Relaxed crystal structures

Co2Ni3As2 (Ibam), relaxed in r2SCAN:
{"group": "Ibam", "cell": {"a": 5.652, "b": 11.088, "c": 5.184}, "sites": [["Co", "8g", 0, 0.231, 0.25], ["Ni", "4a", 0, 0, 0.25], ["Ni", "8j", 0.1735, 0.4069, 0], ["As", "8j", 0.2315, 0.6233, 0]]}

Co2As (Amm2), relaxed in r2SCAN:
{"group": "Amm2", "cell": {"a": 3.572, "b": 10.393, "c": 5.873}, "sites": [["Co", "2a", 0, 0, 0], ["Co", "2b", 0.5, 0, 0.3224], ["Co", "4d", 0, 0.1911, 0.3651], ["Co", "4e", 0.5, 0.1257, 0.7054], ["As", "2a", 0, 0, 0.5848], ["As", "4e", 0.5, 0.17, 0.0766]]}

CoNiAs4 (P21/c), relaxed in r2SCAN:
{"group": "P2_1/c", "cell": {"a": 5.927, "b": 5.794, "c": 5.922, "beta": 110.86}, "sites": [["Co", "2a", 0, 0, 0], ["Ni", "2d", 0.5, 0, 0.5], ["As", "4e", 0.9087, 0.3659, 0.1023], ["As", "4e", 0.3963, 0.3699, 0.5946]]}

Co7As (Fm-3m), relaxed in r2SCAN:
{"group": "Fm-3m", "cell": {"a": 7.107}, "sites": [["As", "4a", 0, 0, 0], ["Co", "4b", 0.5, 0.5, 0.5], ["Co", "24d", 0, 0.25, 0.25]]}

Co7As (P-6m2), relaxed in r2SCAN:
{"group": "P-6m2", "cell": {"a": 5.017, "c": 4.066}, "sites": [["As", "1a", 0, 0, 0], ["Co", "3j", 0.4996, 0.5004, 0], ["Co", "1d", "1/3", "2/3", 0.5], ["Co", "3k", 0.8313, 0.1687, 0.5]]}

Co8As (I4/mmm), relaxed in r2SCAN:
{"group": "I4/mmm", "cell": {"a": 7.53, "c": 3.524}, "sites": [["As", "2a", 0, 0, 0], ["Co", "8h", 0.3272, 0.3272, 0], ["Co", "8i", 0.3404, 0, 0]]}
